Relaxed point defects in N3SO2F (Cc)

Each is one defect in a periodic cell, named by the atoms that it adds and removes. Nearby atoms may have rearranged, and its site needn't be the most stable one. Unless it was free, the lattice is the bulk crystal's, which may come from another functional.

B in place of one N atom (BF10N29O20S10, charge +2), loosely relaxed in r2SCAN+rVV10:
70
Lattice="9.4225 0 -4.1787 1.6757 -6.6103 -8.3847 1.6757 6.6103 -8.3847" pbc="T T T"
N 9.802 1.237 -16.653
N 10.795 1.76 -16.508
N 11.792 2.48 -16.295
O 5.357 -0.339 -15.871
B 5.313 1.104 -15.864
O 6.504 -2.394 -15.226
S 5.55 -1.463 -14.854
F 5.747 1.825 -14.864
N 9.107 -1.026 -14.753
O 9.694 3.586 -14.768
N 3.069 -1.586 -14.618
N 4.183 -2.16 -14.476
N 9.982 -1.668 -14.448
N 10.812 -2.506 -14.016
O 3.638 0.902 -13.657
O 11.111 0.928 -13.722
F 5.99 -0.692 -13.61
O 8.114 -3.258 -12.907
S 7.366 -4.453 -12.834
N 7.848 1.26 -12.663
O 4.68 2.958 -12.713
N 10.564 -5.057 -12.647
S 3.8 1.869 -12.617
N 5.828 -3.959 -12.472
N 8.838 1.732 -12.382
N 9.845 2.367 -12.008
O 9.666 -0.909 -11.6
F 7.783 -5.124 -11.474
O 3.183 -1.586 -11.453
F 4.232 1.05 -11.364
O 10.518 -3.086 -10.786
O 7.21 3.455 -10.79
S 6.407 4.603 -10.675
S 9.778 -1.896 -10.597
N 6.363 -1.14 -10.538
N 9.74 5.342 -10.506
S 2.931 -2.35 -10.304
N 7.342 -1.659 -10.297
N 3.977 4.805 -10.342
O 3.432 -3.72 -10.213
O 5.198 -5.708 -10.021
N 8.32 -2.358 -9.963
N 4.962 4.108 -10.025
O 8.45 0.937 -9.519
F 6.957 5.378 -9.415
F 10.386 -1.221 -9.336
F 3.564 -1.631 -9.085
S 4.864 -4.775 -9.019
O 5.659 -3.683 -8.608
O 2.647 3.031 -8.634
N 5.142 1.137 -8.528
S 1.849 1.875 -8.504
S 8.541 1.885 -8.479
O 9.365 3.032 -8.542
N 6.1 1.681 -8.271
N 2.143 -5.192 -8.011
N 7.07 2.398 -7.933
O 7.022 -0.997 -7.425
F 2.44 1.094 -7.281
F 9.028 1.095 -7.2
S 7.199 -1.879 -6.336
N 3.778 -1.246 -6.211
N 4.779 -1.725 -5.982
N 5.788 -2.383 -5.651
O 5.733 1.144 -5.429
F 7.78 -1.018 -5.14
N 2.359 1.118 -4.41
N 3.266 1.782 -4.285
O 4.575 -1.049 -3.313
N 1.321 -1.272 -2.164

Si in place of one N atom (F10N29O20S10Si, charge -1), loosely relaxed in r2SCAN+rVV10:
70
Lattice="9.4225 0 -4.1787 1.6757 -6.6103 -8.3847 1.6757 6.6103 -8.3847" pbc="T T T"
N 11.463 -1.108 -18.989
O 6.847 0.453 -17.577
N 10.062 1.387 -16.833
N 11.059 1.848 -16.564
O 5.359 -1.061 -15.743
O 9.7 3.666 -14.871
S 5.391 -2.026 -14.722
F 6.697 1.657 -14.731
N 8.749 -1.206 -14.603
N 2.966 -1.703 -14.545
N 9.782 -1.648 -14.468
N 10.846 -2.266 -14.245
O 10.759 1.002 -13.801
O 3.941 0.952 -13.634
F 5.902 -1.312 -13.419
N 10.475 -5.257 -12.998
O 4.892 3.092 -12.803
S 11.004 1.888 -12.729
S 7.485 -4.608 -12.589
O 8.162 -3.37 -12.63
S 4.085 1.946 -12.645
N 7.672 1.027 -12.306
N 8.634 1.609 -12.195
N 5.99 -4.271 -11.968
N 9.613 2.363 -11.984
N 2.652 2.481 -12.02
O 2.409 -0.709 -11.829
O 9.661 -1.071 -11.589
F 8.081 -5.368 -11.355
F 4.649 1.22 -11.363
O 3.64 -2.711 -11.052
S 2.755 -1.643 -10.827
O 7.06 3.394 -10.79
O 10.382 -3.268 -10.664
S 6.376 4.618 -10.616
S 9.773 -2.006 -10.535
N 6.385 -1.114 -10.411
N 3.957 4.917 -10.244
N 7.363 -1.618 -10.14
N 4.933 4.21 -9.921
N 8.342 -2.279 -9.749
F 3.382 -0.829 -9.649
O 8.426 0.963 -9.47
F 7.091 5.281 -9.395
S 4.583 -4.796 -9.268
O 5.82 -3.636 -8.722
O 2.394 3.033 -8.658
O 9.231 3.191 -8.737
S 8.55 1.981 -8.498
N 5.16 1.154 -8.349
N 1.886 -5.562 -8.151
N 6.132 1.684 -8.118
N 7.113 2.388 -7.796
Si 4.879 -3.726 -7.36
F 2.226 1.024 -7.407
F 9.274 1.337 -7.275
N 3.69 -2.311 -7.168
O 7.325 -0.683 -7.2
N 4.51 -1.554 -6.613
S 7.154 -1.827 -6.377
O 4.454 3.383 -6.417
N 5.667 -2.398 -6.322
N 2.21 4.14 -5.808
O 5.772 1.087 -5.274
F 1.111 -1.28 -5.196
F 7.372 -1.294 -4.9
N 2.439 1.105 -4.347
N 3.383 1.638 -4.02
O 4.59 -1.024 -3.252
N 1.303 -1.174 -2.093

Si in place of one N atom (F10N29O20S10Si, charge +1), loosely relaxed in r2SCAN+rVV10:
70
Lattice="9.4225 0 -4.1787 1.6757 -6.6103 -8.3847 1.6757 6.6103 -8.3847" pbc="T T T"
N 11.55 -1.194 -18.891
N 9.911 1.039 -16.73
N 10.842 1.653 -16.569
N 11.727 2.512 -16.324
O 5.283 -1.081 -15.876
Si 5.206 2.243 -14.974
S 5.46 -2.067 -14.878
O 9.392 3.355 -14.897
N 8.856 -1.171 -14.77
F 6.322 1.097 -14.816
N 3.062 -1.801 -14.512
N 9.825 -1.706 -14.539
N 10.803 -2.421 -14.222
O 10.868 0.943 -13.81
F 6.038 -1.326 -13.623
O 4.075 1.3 -13.595
N 10.636 -5.465 -12.847
O 8.328 -3.415 -12.828
S 11.073 1.923 -12.809
S 7.564 -4.595 -12.718
N 7.685 1.152 -12.406
S 3.834 2.163 -12.435
O 4.553 3.37 -12.403
N 8.677 1.683 -12.287
N 6.059 -4.121 -12.229
N 9.679 2.392 -12.06
O 2.731 -0.979 -11.674
O 9.699 -0.929 -11.673
F 8.066 -5.286 -11.396
F 4.275 1.304 -11.237
O 3.615 -3.118 -10.776
O 10.457 -3.096 -10.729
O 7.078 3.395 -10.735
S 2.834 -1.943 -10.645
S 9.741 -1.877 -10.63
N 6.336 -1.037 -10.588
S 6.44 4.648 -10.601
N 7.309 -1.564 -10.352
N 4.028 5.017 -10.219
N 8.274 -2.278 -10.011
O 5.331 -5.73 -9.85
N 5.013 4.377 -9.807
O 8.429 0.928 -9.537
F 3.429 -1.227 -9.38
F 10.363 -1.181 -9.376
F 7.194 5.371 -9.44
S 5.001 -4.562 -9.093
O 6.016 -3.564 -8.918
O 2.406 3.095 -8.849
O 9.328 3.077 -8.672
N 5.189 1.135 -8.467
S 8.57 1.898 -8.519
N 6.154 1.666 -8.205
N 2.093 -5.493 -7.988
N 7.128 2.361 -7.854
O 7.129 -0.996 -7.383
F 2.338 1.202 -7.427
F 9.192 1.168 -7.28
O 4.578 3.393 -6.663
S 7.083 -2.003 -6.394
N 3.763 -0.822 -6.263
N 4.677 -1.471 -6.11
N 5.539 -2.355 -5.903
N 2.336 4.045 -5.858
O 5.855 1.001 -5.317
F 7.65 -1.365 -5.083
N 2.488 1.161 -4.382
N 3.442 1.727 -4.157
O 4.653 -1.047 -3.286
N 1.369 -1.111 -2.122

Si in place of one N atom (F10N29O20S10Si, atomic moments summing to 0.7 μB), loosely relaxed in r2SCAN+rVV10:
70
Lattice="9.4225 0 -4.1787 1.6757 -6.6103 -8.3847 1.6757 6.6103 -8.3847" pbc="T T T"
O 7.367 0.5 -17.278
N 10.096 1.545 -16.626
N 11.151 1.875 -16.381
O 5.184 -0.88 -15.866
S 5.38 -1.848 -14.86
F 6.311 1.657 -14.809
N 8.726 -1.016 -14.747
N 9.683 -1.588 -14.556
N 2.953 -1.716 -14.548
N 8.34 3.418 -14.515
N 10.644 -2.342 -14.285
N 3.955 -2.374 -14.193
O 3.846 0.922 -13.681
O 10.806 0.998 -13.723
F 5.963 -1.104 -13.606
S 7.492 -4.586 -12.766
O 8.307 -3.441 -12.85
O 4.952 2.987 -12.848
S 4.141 1.844 -12.656
S 11.012 1.909 -12.661
N 10.755 -5.345 -12.609
N 7.697 0.992 -12.428
N 5.992 -4.035 -12.302
N 8.649 1.556 -12.198
N 9.614 2.276 -11.869
N 2.815 2.352 -11.829
O 2.569 -0.86 -11.691
O 6.371 5.483 -11.637
O 9.587 -1.038 -11.535
F 4.834 1.053 -11.498
F 7.903 -5.304 -11.433
O 3.467 -3.013 -10.842
O 7.015 3.216 -10.829
S 2.68 -1.854 -10.696
S 6.425 4.481 -10.638
N 9.723 5.397 -10.613
O 10.361 -3.143 -10.474
S 9.614 -1.948 -10.454
N 6.166 -1.17 -10.525
N 7.151 -1.667 -10.272
N 4.099 5.082 -10.227
N 4.941 4.199 -9.955
N 8.118 -2.368 -9.909
S 5.003 -4.985 -9.509
O 8.233 0.827 -9.466
F 3.252 -1.147 -9.406
F 7.185 5.085 -9.414
F 10.164 -1.15 -9.225
O 9.2 2.968 -8.671
O 5.287 -3.631 -8.578
O 2.32 3.105 -8.613
S 8.394 1.828 -8.483
N 4.985 1.162 -8.445
N 2.221 -4.7 -8.266
N 5.962 1.676 -8.199
N 6.953 2.363 -7.877
O 6.73 -1.02 -7.334
F 2.309 1.097 -7.341
F 8.959 1.118 -7.206
Si 5.381 -3.697 -6.964
O 8.823 -2.219 -6.897
N 4.107 -2.254 -6.622
O 4.521 3.623 -6.638
S 7.488 -1.929 -6.518
N 3.628 -1.285 -6.383
O 5.725 1.03 -5.375
F 7.591 -1.21 -5.115
N 2.413 1.248 -4.424
N 3.367 1.825 -4.218
N 1.597 -0.784 -2.05

Si in place of one N atom (F10N29O20S10Si, charge +3), loosely relaxed in r2SCAN+rVV10:
70
Lattice="9.4225 0 -4.1787 1.6757 -6.6103 -8.3847 1.6757 6.6103 -8.3847" pbc="T T T"
N 11.555 -1.111 -18.478
F 8.601 -0.606 -17.985
N 10.328 1.098 -16.77
N 11.291 1.682 -16.744
O 5.109 -0.927 -15.717
N 8.687 -1.061 -15.264
F 6.981 1.202 -15.247
O 9.64 3.38 -15.186
S 5.391 -1.985 -14.82
N 9.597 -1.466 -14.739
O 4.362 1.874 -14.385
N 3.052 -1.772 -14.225
N 10.415 -2.099 -14.021
O 10.664 1.112 -13.791
F 6.058 -1.308 -13.558
N 10.499 -5.796 -12.903
O 8.264 -3.533 -12.859
S 4.285 2.069 -12.904
S 7.471 -4.703 -12.767
S 10.907 2.073 -12.776
F 4.469 0.625 -12.45
N 2.829 2.494 -12.404
O 5.223 2.944 -12.364
N 7.558 1.257 -12.281
N 6.018 -4.222 -12.168
N 8.523 1.847 -12.216
N 9.503 2.613 -12.091
O 9.652 -0.768 -11.701
F 8.052 -5.46 -11.5
O 10.75 -2.929 -11.234
O 3.225 -1.6 -11.078
S 9.907 -1.786 -10.784
S 6.392 4.936 -10.606
N 6.5 -1.582 -10.461
O 7.286 3.848 -10.536
N 7.556 -1.944 -10.321
N 3.972 4.987 -10.268
N 8.67 -2.495 -10.053
S 2.547 -1.831 -9.881
N 5.012 4.48 -9.806
O 8.562 1.024 -9.456
O 4.539 -5.649 -9.18
O 2.994 -2.992 -9.053
F 2.869 -0.701 -8.883
O 2.297 3.204 -8.794
N 5.174 1.24 -8.72
O 5.72 -3.626 -8.395
S 8.575 1.942 -8.378
N 1.78 -5.066 -8.278
N 6.122 1.733 -8.343
O 9.37 3.106 -8.339
S 4.78 -4.681 -8.173
N 7.072 2.387 -7.867
O 7.199 -0.957 -7.496
Si 2.871 -3.686 -7.437
F 2.097 1.299 -7.379
F 9.034 1.109 -7.114
O 4.517 3.511 -6.732
N 3.787 -2.29 -6.584
S 7.424 -1.964 -6.549
N 4.883 -2.267 -6.183
N 2.325 4.038 -5.729
N 5.92 -2.223 -5.625
F 1.309 -1.281 -5.417
O 5.713 0.941 -5.408
F 8.09 -1.402 -5.306
N 2.383 1.115 -4.221
N 3.361 1.654 -4.043
O 4.429 -0.981 -3.424
N 1.286 -1.254 -2.241

Si in place of one N atom (F10N29O20S10Si, charge +2, atomic moments summing to 0.7 μB), loosely relaxed in r2SCAN+rVV10:
70
Lattice="9.4225 0 -4.1787 1.6757 -6.6103 -8.3847 1.6757 6.6103 -8.3847" pbc="T T T"
F 8.796 -1.159 -17.61
N 10.176 1.059 -16.904
N 11.089 1.692 -16.72
O 5.265 -1.071 -15.758
F 6.54 1.191 -15.066
S 5.409 -2.084 -14.778
O 8.807 2.852 -14.813
N 8.887 -1.202 -14.71
N 9.899 -1.683 -14.566
N 10.932 -2.359 -14.332
O 10.819 1.004 -13.86
O 4.466 1.678 -13.711
F 5.894 -1.349 -13.477
F 8.385 4.602 -13.235
O 8.539 -3.573 -12.879
S 11 1.952 -12.825
N 10.868 -5.626 -12.735
S 7.725 -4.715 -12.721
S 4.055 2.438 -12.482
N 7.586 1.167 -12.393
O 4.646 3.696 -12.351
N 2.504 2.597 -12.27
N 8.611 1.623 -12.226
N 6.272 -4.207 -12.122
N 9.642 2.247 -11.929
O 9.845 -0.877 -11.759
O 2.756 -0.771 -11.756
F 8.291 -5.426 -11.432
F 4.548 1.474 -11.407
O 3.758 -2.888 -10.965
S 2.906 -1.768 -10.764
S 9.982 -1.8 -10.705
O 7.064 3.55 -10.651
N 6.57 -1.192 -10.63
N 9.799 5.313 -10.563
N 7.56 -1.693 -10.42
S 6.403 4.781 -10.436
N 8.569 -2.379 -10.115
N 3.973 5.045 -10.103
O 4.724 -5.518 -9.787
N 4.971 4.431 -9.678
F 3.504 -1.073 -9.483
O 8.385 0.885 -9.473
S 4.795 -4.227 -9.178
O 6.061 -3.564 -9.053
O 2.188 3.207 -8.873
O 9.337 3.031 -8.644
S 8.556 1.871 -8.472
N 5.187 1.121 -8.43
N 6.143 1.667 -8.164
N 2.269 -5.491 -7.817
N 7.115 2.369 -7.823
F 2.426 1.27 -7.533
O 6.771 -1.383 -7.152
F 9.148 1.129 -7.225
Si 3.67 -4.379 -6.758
O 1.447 -2.919 -6.614
O 4.561 3.399 -6.55
S 6.548 -2.488 -6.312
N 4.784 -2.781 -6.231
N 4.194 -1.652 -6.205
N 3.688 -0.647 -6.181
N 1.316 4.723 -6.152
N 2.268 3.975 -5.856
F 1.072 -1.029 -5.267
O 5.916 0.885 -5.318
N 2.6 1.279 -4.367
N 3.597 1.748 -4.107
O 4.608 -0.849 -3.064
N 1.303 -1.123 -2.034

C in place of one N atom (CF10N29O20S10, charge -1), loosely relaxed in r2SCAN+rVV10:
70
Lattice="9.4225 0 -4.1787 1.6757 -6.6103 -8.3847 1.6757 6.6103 -8.3847" pbc="T T T"
N 11.439 -1.134 -18.937
F 8.585 -1.136 -17.758
N 10.147 1.195 -16.823
N 11.12 1.719 -16.579
O 5.344 -1.018 -15.825
F 7.277 1.159 -15.65
O 9.642 3.504 -14.934
S 5.424 -1.961 -14.784
N 8.852 -1.228 -14.692
N 2.983 -1.669 -14.516
N 9.843 -1.734 -14.478
N 3.946 -2.39 -14.175
N 10.839 -2.421 -14.171
O 10.845 0.949 -13.717
O 4.032 0.929 -13.643
F 6.002 -1.216 -13.527
O 8.35 -3.494 -12.79
O 4.923 3.088 -12.788
N 10.886 -5.504 -12.653
S 7.603 -4.679 -12.654
S 4.14 1.925 -12.654
S 10.979 1.913 -12.695
N 7.569 1.199 -12.603
N 8.55 1.715 -12.381
N 2.676 2.421 -12.064
N 9.538 2.415 -12.065
N 6.138 -4.197 -12.042
O 9.556 -0.951 -11.594
O 2.667 -0.909 -11.628
F 8.149 -5.43 -11.402
F 4.687 1.205 -11.36
O 3.647 -3.04 -10.852
O 10.525 -3.036 -10.653
O 7.047 3.52 -10.71
S 2.847 -1.906 -10.641
S 9.71 -1.898 -10.555
S 6.297 4.709 -10.592
N 6.293 -1.221 -10.492
N 7.275 -1.731 -10.255
N 3.866 4.974 -10.27
N 8.269 -2.412 -9.928
N 4.848 4.27 -9.943
O 4.952 -5.615 -9.556
O 8.254 0.984 -9.554
F 3.441 -1.174 -9.388
F 10.24 -1.087 -9.313
O 9.195 3.096 -8.663
O 5.801 -3.507 -8.623
O 2.349 3.07 -8.649
S 4.947 -4.645 -8.505
S 8.425 1.927 -8.515
N 5.025 1.194 -8.369
C 2.478 -4.961 -8.252
N 6.006 1.716 -8.151
N 3.542 -4.242 -7.968
N 6.993 2.414 -7.844
O 7.024 -0.986 -7.421
F 2.127 1.159 -7.263
F 9.027 1.158 -7.305
O 4.485 3.451 -6.496
S 7.157 -1.962 -6.407
N 3.741 -1.255 -6.379
N 4.716 -1.777 -6.14
N 5.702 -2.463 -5.806
O 5.792 0.975 -5.3
F 7.697 -1.215 -5.147
N 2.508 1.183 -4.2
N 3.484 1.709 -3.969
O 4.499 -0.969 -3.261
N 1.211 -1.12 -2.118

C in place of one N atom (CF10N29O20S10, charge +1), loosely relaxed in r2SCAN+rVV10:
70
Lattice="9.4225 0 -4.1787 1.6757 -6.6103 -8.3847 1.6757 6.6103 -8.3847" pbc="T T T"
F 8.535 -1.195 -17.663
N 10.067 1.297 -16.788
N 11.071 1.768 -16.56
O 5.191 -1.012 -15.856
F 7.15 1.083 -15.57
O 9.677 3.554 -14.883
S 5.348 -1.953 -14.814
N 8.911 -1.45 -14.707
N 9.858 -1.959 -14.376
N 3.906 -2.455 -14.171
N 10.99 -2.393 -13.962
O 3.872 0.906 -13.749
O 10.765 0.85 -13.73
F 5.906 -1.163 -13.571
N 11.042 -3.706 -13.482
O 8.263 -3.51 -12.77
O 4.945 2.963 -12.83
S 7.537 -4.718 -12.66
S 4.086 1.849 -12.719
S 10.969 1.813 -12.707
N 7.552 1.173 -12.538
N 8.544 1.679 -12.336
N 2.672 2.405 -12.056
N 9.555 2.357 -12.055
N 6.092 -4.305 -11.981
O 9.558 -1.041 -11.653
O 2.499 -0.895 -11.687
F 8.186 -5.472 -11.455
F 4.627 1.043 -11.475
O 3.839 -2.863 -10.85
S 3.002 -1.748 -10.698
O 10.515 -3.086 -10.623
S 9.72 -1.921 -10.555
O 7.129 3.493 -10.632
N 9.669 5.31 -10.587
N 6.322 -1.183 -10.486
S 6.312 4.639 -10.536
N 3.873 4.809 -10.282
N 7.298 -1.696 -10.231
N 8.284 -2.374 -9.88
N 4.861 4.124 -9.939
O 4.893 -5.745 -9.502
F 3.541 -0.925 -9.521
O 8.358 1.038 -9.535
F 10.306 -1.086 -9.376
O 2.387 2.934 -8.672
C 2.607 -3.985 -8.606
O 5.758 -3.61 -8.562
S 5.009 -4.801 -8.464
N 5.034 1.158 -8.408
S 8.46 1.862 -8.393
O 9.258 3.032 -8.326
N 6.016 1.648 -8.138
N 3.506 -4.35 -7.877
N 7.006 2.313 -7.765
O 6.977 -0.996 -7.437
F 2.115 1.021 -7.298
F 8.994 0.954 -7.235
O 4.489 3.509 -6.514
S 7.198 -1.904 -6.376
N 3.78 -1.296 -6.309
N 1.232 4.818 -6.149
N 4.774 -1.762 -6.027
N 5.785 -2.391 -5.657
O 5.733 0.956 -5.326
F 7.812 -1.085 -5.193
N 2.447 1.126 -4.204
N 3.433 1.625 -3.956
O 4.497 -1.013 -3.182
N 1.22 -1.291 -2.152

C in place of one N atom (CF10N29O20S10, atomic moments summing to 0.7 μB), loosely relaxed in r2SCAN+rVV10:
70
Lattice="9.4225 0 -4.1787 1.6757 -6.6103 -8.3847 1.6757 6.6103 -8.3847" pbc="T T T"
N 11.421 -1.173 -18.913
N 10.14 1.193 -16.791
N 11.119 1.711 -16.559
O 5.293 -0.947 -15.799
F 7.318 1.21 -15.641
O 9.583 3.498 -14.948
S 5.407 -1.924 -14.785
N 8.838 -1.181 -14.7
N 2.971 -1.701 -14.499
N 9.815 -1.702 -14.468
N 3.949 -2.408 -14.177
N 10.793 -2.407 -14.141
O 3.993 0.953 -13.706
O 10.853 0.967 -13.725
F 5.971 -1.187 -13.521
O 8.347 -3.511 -12.807
O 4.914 3.077 -12.811
N 10.926 -5.407 -12.713
S 7.573 -4.68 -12.677
S 4.129 1.915 -12.682
S 10.997 1.928 -12.699
N 7.584 1.193 -12.606
N 8.563 1.713 -12.379
N 6.117 -4.187 -12.056
N 2.681 2.407 -12.054
N 9.549 2.41 -12.062
O 2.721 -0.999 -11.626
O 9.586 -0.943 -11.621
F 8.131 -5.427 -11.419
F 4.695 1.155 -11.432
O 3.6 -3.117 -10.669
O 10.525 -3.043 -10.688
O 7.077 3.517 -10.739
S 2.828 -1.94 -10.58
S 9.728 -1.888 -10.579
S 6.297 4.681 -10.6
N 6.312 -1.179 -10.521
N 7.293 -1.692 -10.284
N 3.864 4.891 -10.288
N 8.279 -2.382 -9.952
N 4.853 4.204 -9.953
O 4.944 -5.687 -9.535
O 8.286 0.98 -9.547
F 6.887 5.436 -9.358
F 3.395 -1.172 -9.334
F 10.282 -1.103 -9.339
O 5.747 -3.502 -8.698
O 2.353 3.093 -8.658
O 9.224 3.087 -8.63
S 5.049 -4.712 -8.524
S 8.438 1.924 -8.508
N 5.032 1.193 -8.385
C 2.542 -4.899 -8.222
N 6.011 1.716 -8.166
N 6.998 2.417 -7.859
N 3.588 -4.321 -7.799
O 7.014 -0.966 -7.426
F 9.02 1.149 -7.28
F 2.154 1.167 -7.279
O 4.507 3.519 -6.54
S 7.142 -1.939 -6.411
N 3.74 -1.179 -6.315
N 4.713 -1.713 -6.094
N 5.689 -2.429 -5.788
O 5.766 0.965 -5.314
F 7.722 -1.218 -5.151
N 2.481 1.208 -4.236
N 3.459 1.726 -3.998
O 4.478 -0.968 -3.24
N 1.207 -1.21 -2.145

C in place of one N atom (CF10N29O20S10, charge +3), loosely relaxed in r2SCAN+rVV10:
70
Lattice="9.4225 0 -4.1787 1.6757 -6.6103 -8.3847 1.6757 6.6103 -8.3847" pbc="T T T"
N 11.432 -1.269 -18.818
F 8.535 -0.974 -17.854
N 9.939 1.28 -16.771
N 10.929 1.793 -16.566
O 5.151 -0.904 -15.894
F 6.245 1.475 -15.184
S 5.406 -1.888 -14.899
N 8.889 -1.158 -14.855
O 9.414 3.533 -14.749
N 2.994 -1.808 -14.487
N 9.847 -1.631 -14.509
N 10.795 -2.3 -13.991
O 10.952 0.815 -13.788
O 3.872 1.026 -13.655
F 5.938 -1.104 -13.65
O 8.309 -3.471 -12.867
S 7.524 -4.642 -12.777
S 3.957 1.962 -12.584
O 4.809 3.085 -12.646
N 7.74 1.252 -12.543
N 8.771 1.659 -12.304
N 6.026 -4.174 -12.243
N 2.489 2.507 -12.088
N 9.824 2.237 -11.967
O 9.727 -0.934 -11.662
F 8.046 -5.383 -11.493
O 3.158 -1.357 -11.504
F 4.392 1.157 -11.329
O 10.433 -3.142 -10.77
O 7.147 3.677 -10.787
N 6.448 -0.938 -10.681
S 6.297 4.797 -10.666
S 9.795 -1.882 -10.617
N 7.393 -1.477 -10.368
S 2.837 -1.979 -10.302
N 3.86 4.888 -10.279
O 3.408 -3.445 -10.109
N 4.893 4.278 -9.951
N 8.327 -2.183 -9.926
O 4.746 -5.438 -9.767
O 8.526 1.022 -9.367
S 4.661 -4.146 -9.231
F 3.531 -1.282 -9.124
O 5.69 -3.213 -8.996
O 2.539 2.929 -8.784
S 1.779 1.76 -8.575
N 5.192 1.267 -8.543
N 6.131 1.827 -8.255
S 8.566 1.989 -8.34
O 9.416 3.12 -8.349
N 1.658 -5.464 -8.192
N 7.086 2.55 -7.892
N 2.485 -4.895 -7.709
C 3.827 -4.288 -7.485
O 7.092 -0.842 -7.356
F 2.48 0.983 -7.419
F 8.975 1.217 -7.011
N 3.685 -2.979 -6.935
O 4.613 3.642 -6.698
N 4.647 -2.587 -6.311
S 7.262 -1.761 -6.318
N 2.33 4.1 -5.889
N 5.433 -2.11 -5.61
O 5.78 0.993 -5.417
F 1.089 -1.217 -5.23
F 7.683 -1.101 -5.026
N 2.438 1.186 -4.526
N 3.398 1.717 -4.249
O 4.386 -0.902 -3.342
N 1.162 -1.28 -2.106

C in place of one N atom (CF10N29O20S10, charge +2, atomic moments summing to 0.7 μB), loosely relaxed in r2SCAN+rVV10:
70
Lattice="9.4225 0 -4.1787 1.6757 -6.6103 -8.3847 1.6757 6.6103 -8.3847" pbc="T T T"
N 9.837 1.129 -16.658
N 10.783 1.713 -16.451
N 11.724 2.49 -16.171
O 5.223 -0.794 -15.879
S 5.459 -1.807 -14.906
N 8.937 -1.187 -14.723
F 5.989 1.548 -14.674
O 9.391 3.53 -14.746
N 3.039 -1.743 -14.558
N 9.892 -1.735 -14.471
N 4.053 -2.418 -14.283
N 10.855 -2.463 -14.124
O 10.912 0.893 -13.75
F 6.001 -1.062 -13.64
O 3.711 0.949 -13.449
O 8.428 -3.551 -12.881
S 7.565 -4.665 -12.818
O 4.608 3.076 -12.594
N 7.746 1.197 -12.504
N 6.09 -4.078 -12.378
S 3.78 1.938 -12.433
N 8.752 1.66 -12.266
N 9.776 2.289 -11.93
O 2.813 -1.117 -11.645
O 9.687 -0.93 -11.649
F 7.985 -5.438 -11.517
F 4.251 1.239 -11.134
O 7.043 3.437 -10.824
N 6.31 -1.036 -10.701
S 6.323 4.643 -10.689
O 3.647 -3.231 -10.631
O 10.392 -3.081 -10.637
S 2.885 -2.027 -10.572
S 9.718 -1.837 -10.568
N 9.799 5.38 -10.564
N 7.281 -1.522 -10.383
N 3.91 4.926 -10.264
O 5.47 -5.598 -10.073
N 8.243 -2.179 -9.929
N 4.914 4.294 -9.89
O 8.399 0.963 -9.481
F 7.035 5.43 -9.545
F 10.375 -1.105 -9.359
F 3.504 -1.25 -9.35
S 5.119 -4.611 -9.112
O 6.007 -3.531 -8.781
O 2.492 3.006 -8.731
O 9.35 3.112 -8.66
S 1.74 1.828 -8.538
S 8.538 1.972 -8.498
N 5.158 1.224 -8.446
N 6.114 1.785 -8.219
N 1.631 -5.244 -8.146
N 7.087 2.506 -7.911
N 2.458 -4.754 -7.561
O 7.217 -0.863 -7.464
F 2.437 1.047 -7.379
F 9.083 1.249 -7.205
C 3.516 -4.237 -6.9
N 3.68 -2.914 -6.87
O 4.649 3.716 -6.736
S 7.277 -1.747 -6.378
N 4.685 -2.462 -6.34
N 5.463 -1.885 -5.694
O 5.814 0.966 -5.457
F 7.755 -1.03 -5.121
N 2.468 1.267 -4.511
N 3.44 1.802 -4.294
O 4.456 -1.076 -3.389
N 1.234 -1.209 -2.123

Ge in place of one N atom (F10GeN29O20S10, charge -1), loosely relaxed in r2SCAN+rVV10:
70
Lattice="9.4225 0 -4.1787 1.6757 -6.6103 -8.3847 1.6757 6.6103 -8.3847" pbc="T T T"
N 11.456 -1.193 -18.912
F 8.629 -1.062 -17.787
N 10.144 1.102 -16.879
N 11.003 1.733 -16.511
F 7.685 1.007 -15.999
O 5.26 -0.842 -15.753
S 5.437 -1.854 -14.784
O 9.417 3.319 -14.744
N 8.842 -1.182 -14.578
N 3.007 -1.721 -14.504
N 9.849 -1.666 -14.401
N 3.996 -2.421 -14.193
N 10.872 -2.325 -14.117
O 10.86 0.927 -13.708
F 5.981 -1.155 -13.49
O 3.945 0.91 -13.287
F 8.791 5.041 -13.231
N 10.665 -5.777 -12.759
S 11.073 1.861 -12.669
S 7.5 -4.581 -12.629
O 8.264 -3.393 -12.638
N 7.642 1.309 -12.614
O 4.789 3.11 -12.491
N 8.649 1.733 -12.315
S 3.98 1.958 -12.34
N 5.987 -4.115 -12.183
N 9.675 2.302 -11.9
N 2.486 2.5 -11.924
O 2.555 -1.004 -11.811
O 9.721 -1.036 -11.586
F 7.955 -5.36 -11.346
F 4.437 1.312 -10.983
O 3.65 -2.992 -10.787
S 2.829 -1.851 -10.712
O 7.061 3.548 -10.66
O 10.447 -3.221 -10.615
S 6.301 4.736 -10.571
S 9.844 -1.948 -10.514
N 6.454 -1.098 -10.451
N 3.871 4.958 -10.206
N 7.437 -1.572 -10.148
N 4.882 4.329 -9.827
O 4.691 -5.629 -9.663
N 8.425 -2.189 -9.716
F 3.484 -0.935 -9.634
O 8.376 0.946 -9.479
O 6.311 -3.824 -9.251
S 5.242 -4.653 -8.756
O 9.295 3.096 -8.653
O 2.424 3.03 -8.646
N 1.988 -4.959 -8.489
S 8.542 1.919 -8.466
N 5.154 1.153 -8.27
N 6.132 1.681 -8.067
N 7.123 2.388 -7.774
F 2.317 1.084 -7.307
N 3.455 -2.012 -7.194
F 9.198 1.193 -7.25
O 7.334 -0.969 -7.145
Ge 3.959 -3.914 -6.764
N 4.489 -1.444 -6.805
O 4.585 3.627 -6.591
N 5.442 -2.473 -6.474
S 6.967 -2.096 -6.353
O 5.834 1.095 -5.301
F 1.195 -1.209 -5.194
N 2.434 1.138 -4.304
N 3.383 1.717 -4.089
O 4.452 -0.985 -3.268
N 1.196 -1.195 -2.089
